Relaxed crystal structures

Ag2HfS3 (P31m), relaxed in r2SCAN+rVV10:
{"group": "P31m", "cell": {"a": 6.657, "c": 6.581}, "sites": [["Hf", "2b", "1/3", "2/3", 0], ["Ag", "1a", 0, 0, 0.2014], ["Ag", "3c", 0.2627, 0, 0.5772], ["S", "3c", 0.3764, 0, 0.2152], ["S", "3c", 0.6214, 0, 0.7744]]}

Ag2TiS3 (P3), relaxed in r2SCAN+rVV10:
{"group": "P3", "cell": {"a": 6.445, "c": 6.532}, "sites": [["Ag", "1a", 0, 0, 0], ["Ag", "3d", 0.012, 0.277, 0.626], ["Ti", "1b", "1/3", "2/3", 0.2299], ["Ti", "1c", "2/3", "1/3", 0.1638], ["S", "3d", 0.0092, 0.3913, 0.9884], ["S", "3d", 0.383, 0.3729, 0.4102]]}

Ag3TiTaS6 (P3), relaxed in r2SCAN+rVV10:
{"group": "P3", "cell": {"a": 6.361, "c": 6.537}, "sites": [["Ag", "3d", 0.0086, 0.2698, 0.62], ["Ti", "1b", "1/3", "2/3", 0.2082], ["Ta", "1c", "2/3", "1/3", 0.139], ["S", "3d", 0.0091, 0.3592, 0.9829], ["S", "3d", 0.39, 0.3796, 0.4005]]}

Ag4Ti3S8 (P3m1), relaxed in r2SCAN+rVV10:
{"group": "P3m1", "cell": {"a": 7.165, "c": 6.723}, "sites": [["Ti", "3d", 0.5025, 0.4975, 0.01], ["Ag", "1a", 0, 0, 0.0282], ["Ag", "3d", 0.1434, 0.8566, 0.5602], ["S", "3d", 0.1799, 0.8201, 0.2102], ["S", "1c", "2/3", "1/3", 0.2112], ["S", "3d", 0.8212, 0.1788, 0.7973], ["S", "1b", "1/3", "2/3", 0.8005]]}

Ag2TiS3 (Cmce), relaxed in r2SCAN+rVV10:
{"group": "Cmce", "cell": {"a": 11.064, "b": 6.473, "c": 12.499}, "sites": [["Ag", "8e", 0.25, 0.0965, 0.25], ["Ag", "8f", 0, 0.0221, 0.181], ["Ti", "8d", 0.3396, 0, 0], ["S", "8f", 0, 0.1076, 0.6212], ["S", "16g", 0.1763, 0.1745, 0.9016]]}

Ag4TiSnS6 (P3), relaxed in r2SCAN+rVV10:
{"group": "P3", "cell": {"a": 6.578, "c": 6.537}, "sites": [["Ag", "1a", 0, 0, 0], ["Ag", "3d", -0.0004, 0.2667, 0.6237], ["Sn", "1b", "1/3", "2/3", 0.169], ["Ti", "1c", "2/3", "1/3", 0.2326], ["S", "3d", 0.9741, 0.3634, 0.99], ["S", "3d", 0.3808, 0.3831, 0.4223]]}

Ag12Ti5SnS18 (P3), relaxed in r2SCAN+rVV10:
{"group": "P3", "cell": {"a": 11.228, "c": 6.54}, "sites": [["Sn", "1a", 0, 0, 0.1484], ["Ti", "1b", "1/3", "2/3", 0.1645], ["Ti", "1c", "2/3", "1/3", 0.1772], ["Ti", "3d", 0.6579, 0.0043, 0.2228], ["Ag", "3d", 0.6675, 0.6746, -0.0047], ["Ag", "3d", 0.5834, 0.7662, 0.625], ["Ag", "3d", 0.2387, 0.0862, 0.6113], ["Ag", "3d", 0.918, 0.4281, 0.627], ["S", "3d", 0.2252, 0.1444, 0.9736], ["S", "3d", 0.8741, 0.4595, 0.9905], ["S", "3d", 0.5382, 0.8002, 0.9867], ["S", "3d", 0.791, 0.9171, 0.3974], ["S", "3d", 0.4657, 0.2552, 0.4157], ["S", "3d", 0.1317, 0.5855, 0.4135]]}

Ag4ZrSnS6 (P3), relaxed in r2SCAN:
{"group": "P3", "cell": {"a": 6.734, "c": 6.61}, "sites": [["Ag", "1a", 0, 0, 0], ["Ag", "3d", -0.0085, 0.2655, 0.6276], ["Sn", "1b", "1/3", "2/3", 0.1792], ["Zr", "1c", "2/3", "1/3", 0.2417], ["S", "3d", 0.9867, 0.364, 0.9962], ["S", "3d", 0.3729, 0.3857, 0.4383]]}

Ag4InNbS6 (P3), relaxed in r2SCAN:
{"group": "P3", "cell": {"a": 6.703, "c": 6.521}, "sites": [["Ag", "1a", 0, 0, 0], ["Ag", "3d", 0.0205, 0.2877, 0.6348], ["Nb", "1b", "1/3", "2/3", 0.2721], ["In", "1c", "2/3", "1/3", 0.1531], ["S", "3d", 0.0355, 0.3877, 1.0083], ["S", "3d", 0.3832, 0.3746, 0.4383]]}

Ag6Ti2SnS9 (R3), relaxed in r2SCAN:
{"group": "R3", "cell": {"a": 11.36, "c": 19.77}, "sites": [["Sn", "3a", 0, 0, 0.0555], ["Sn", "3a", 0, 0, 0.3862], ["Ti", "3a", 0, 0, 0.7265], ["Ti", "9b", 0.667, 0.0128, 0.0709], ["Ag", "9b", 0.6603, 0.6663, 0.9965], ["Ag", "9b", 0.5776, 0.7601, 0.2064], ["Ag", "9b", 0.2368, 0.0841, 0.2049], ["Ag", "9b", 0.9172, 0.4232, 0.2065], ["S", "9b", 0.223, 0.1368, 0.994], ["S", "9b", 0.8703, 0.4592, 0.9958], ["S", "9b", 0.5528, 0.8083, 0.9925], ["S", "9b", 0.7918, 0.9221, 0.1351], ["S", "9b", 0.4671, 0.2571, 0.1384], ["S", "9b", 0.1261, 0.5872, 0.1364]]}

Ag4TiSnS6 (P3), relaxed in r2SCAN:
{"group": "P3", "cell": {"a": 6.608, "c": 6.582}, "sites": [["Ag", "1a", 0, 0, 0], ["Ag", "3d", 0.0002, 0.2681, 0.627], ["Sn", "1b", "1/3", "2/3", 0.1751], ["Ti", "1c", "2/3", "1/3", 0.2319], ["S", "3d", 0.9758, 0.3635, 0.9941], ["S", "3d", 0.3828, 0.3836, 0.4247]]}

Ag4TiSiS6 (P3), relaxed in r2SCAN:
{"group": "P3", "cell": {"a": 6.374, "c": 6.547}, "sites": [["Ag", "1a", 0, 0, 0], ["Ag", "3d", 0.0009, 0.2786, 0.6317], ["Si", "1b", "1/3", "2/3", 0.1759], ["Ti", "1c", "2/3", "1/3", 0.2252], ["S", "3d", 0.0043, 0.3931, 0.9986], ["S", "3d", 0.3694, 0.388, 0.4024]]}

Ag12Ti5SnS18 (P1), relaxed in r2SCAN+rVV10:
{"group": "P1", "cell": {"a": 19.467, "b": 6.488, "c": 6.536, "alpha": 89.98, "beta": 90.04, "gamma": 120.07}, "sites": [["Sn", "1a", 0.2249, 0.33, 0.1502], ["Ti", "1a", 0.5548, 0.3343, 0.17], ["Ti", "1a", 0.8855, 0.3301, 0.1681], ["Ti", "1a", 0.1024, 0.6511, 0.2218], ["Ti", "1a", 0.4518, 0.6741, 0.2222], ["Ti", "1a", 0.778, 0.6656, 0.2309], ["Ag", "1a", 0.0006, 0.006, 0.9928], ["Ag", "1a", 0.3316, -0.0113, 0.9927], ["Ag", "1a", 0.6698, 0.0119, 0.0006], ["Ag", "1a", 0.0048, 0.2766, 0.6224], ["Ag", "1a", 0.3321, 0.2625, 0.6111], ["Ag", "1a", 0.6707, 0.282, 0.6304], ["Ag", "1a", 0.244, 0.7232, 0.6117], ["Ag", "1a", 0.5775, 0.7428, 0.625], ["Ag", "1a", 0.9062, 0.7358, 0.628], ["Ag", "1a", 0.0897, 0.9963, 0.6106], ["Ag", "1a", 0.4221, 0.9892, 0.6256], ["Ag", "1a", 0.7553, 0.9897, 0.6273], ["S", "1a", 0.3472, 0.3934, 0.9749], ["S", "1a", 0.2003, 0.6248, 0.9736], ["S", "1a", 0.1199, 0.9644, 0.9744], ["S", "1a", 0.6695, 0.3945, 0.9929], ["S", "1a", 0.5409, 0.6269, 0.9885], ["S", "1a", 0.4626, -0.0007, 0.9895], ["S", "1a", 0.9977, 0.3846, 0.9845], ["S", "1a", 0.8701, 0.6206, 0.9927], ["S", "1a", 0.7936, 0.9896, 0.9899], ["S", "1a", 0.1249, 0.3704, 0.4018], ["S", "1a", 0.2069, -0.0041, 0.402], ["S", "1a", 0.3348, 0.623, 0.4017], ["S", "1a", 0.4645, 0.3815, 0.4145], ["S", "1a", 0.5429, 0.0136, 0.4147], ["S", "1a", 0.6648, 0.6191, 0.4122], ["S", "1a", 0.7933, 0.3722, 0.414], ["S", "1a", 0.8746, 0.0081, 0.4113], ["S", "1a", 0.9936, 0.6081, 0.4148]]}

Ag12Ti5SnS18 (C2221), relaxed in r2SCAN+rVV10:
{"group": "C222_1", "cell": {"a": 11.144, "b": 19.445, "c": 12.601}, "sites": [["Sn", "4a", 0.0971, 0, 0], ["Ti", "4a", 0.4303, 0, 0], ["Ti", "8c", 0.0905, 0.3321, -0.004], ["Ti", "8c", 0.4061, 0.3312, 1.001], ["Ag", "4b", 0, 0.0301, 0.25], ["Ag", "4b", 0, 0.2045, 0.25], ["Ag", "4b", 0, 0.365, 0.25], ["Ag", "4b", 0, 0.5308, 0.25], ["Ag", "4b", 0, 0.699, 0.25], ["Ag", "4b", 0, 0.8691, 0.25], ["Ag", "8c", 0.7521, 0.0097, 0.1845], ["Ag", "8c", 0.7489, 0.3395, 0.1811], ["Ag", "8c", 0.7503, 0.672, 0.1785], ["S", "8c", 0.7355, 0.0377, 0.6236], ["S", "8c", 0.7512, 0.3677, 0.6212], ["S", "8c", 0.751, 0.7038, 0.6205], ["S", "8c", 0.9218, 0.0598, 0.9008], ["S", "8c", 0.9294, 0.3918, 0.9011], ["S", "8c", 0.9269, 0.724, 0.9031], ["S", "8c", 0.5799, 0.0594, 0.9002], ["S", "8c", 0.5673, 0.3879, 0.8959], ["S", "8c", 0.5723, 0.7249, 0.9002]]}

Ag12Ti5SnS18 (P21), relaxed in r2SCAN+rVV10:
{"group": "P2_1", "cell": {"a": 11.194, "b": 12.629, "c": 11.126, "beta": 119.86}, "sites": [["Sn", "2a", 0.6601, 0.0061, 0.4251], ["Ti", "2a", 0.0067, 0.0077, 0.0935], ["Ti", "2a", 0.324, 0.0042, 0.746], ["Ti", "2a", -0.0016, 1.0004, 0.4044], ["Ti", "2a", 0.6634, 0.9977, 0.7628], ["Ti", "2a", 0.3231, 0.9926, 0.0625], ["Ag", "2a", 0.0713, 0.2393, 0.0348], ["Ag", "2a", 0.7357, 0.2717, 0.3675], ["Ag", "2a", 0.4016, 0.2384, 0.7039], ["Ag", "2a", 0.4113, 0.2677, 0.2094], ["Ag", "2a", 0.0711, 0.2597, 0.5391], ["Ag", "2a", 0.7359, 0.2469, 0.8772], ["Ag", "2a", 0.005, 0.1778, 0.7507], ["Ag", "2a", 0.6797, 0.1796, 0.1019], ["Ag", "2a", 0.3473, 0.1863, 0.421], ["Ag", "2a", 0.9807, 0.8171, 0.7412], ["Ag", "2a", 0.6476, 0.8165, 0.0745], ["Ag", "2a", 0.3156, 0.8165, 0.4011], ["S", "2a", 0.927, 0.1241, 0.2111], ["S", "2a", 0.5909, 0.1255, 0.5634], ["S", "2a", 0.256, 0.1216, 0.8788], ["S", "2a", 0.0702, 0.8829, 0.2855], ["S", "2a", 0.7377, 0.8796, 0.6307], ["S", "2a", 0.3994, 0.8788, 0.9423], ["S", "2a", 0.1104, 0.9002, 0.9825], ["S", "2a", 0.7804, 0.9066, 0.3103], ["S", "2a", 0.4372, 0.9145, 0.6358], ["S", "2a", 0.8822, 0.0984, 0.8712], ["S", "2a", 0.5305, 0.1076, 0.1955], ["S", "2a", 0.2111, 0.1059, 0.532], ["S", "2a", 0.1035, 0.9143, 0.6313], ["S", "2a", 0.7862, 0.8934, 0.9666], ["S", "2a", 0.4459, 0.8899, 0.2829], ["S", "2a", 0.8785, 0.1161, 0.5008], ["S", "2a", 0.5515, 0.0925, 0.8648], ["S", "2a", 0.2216, 0.0914, 0.1875]]}
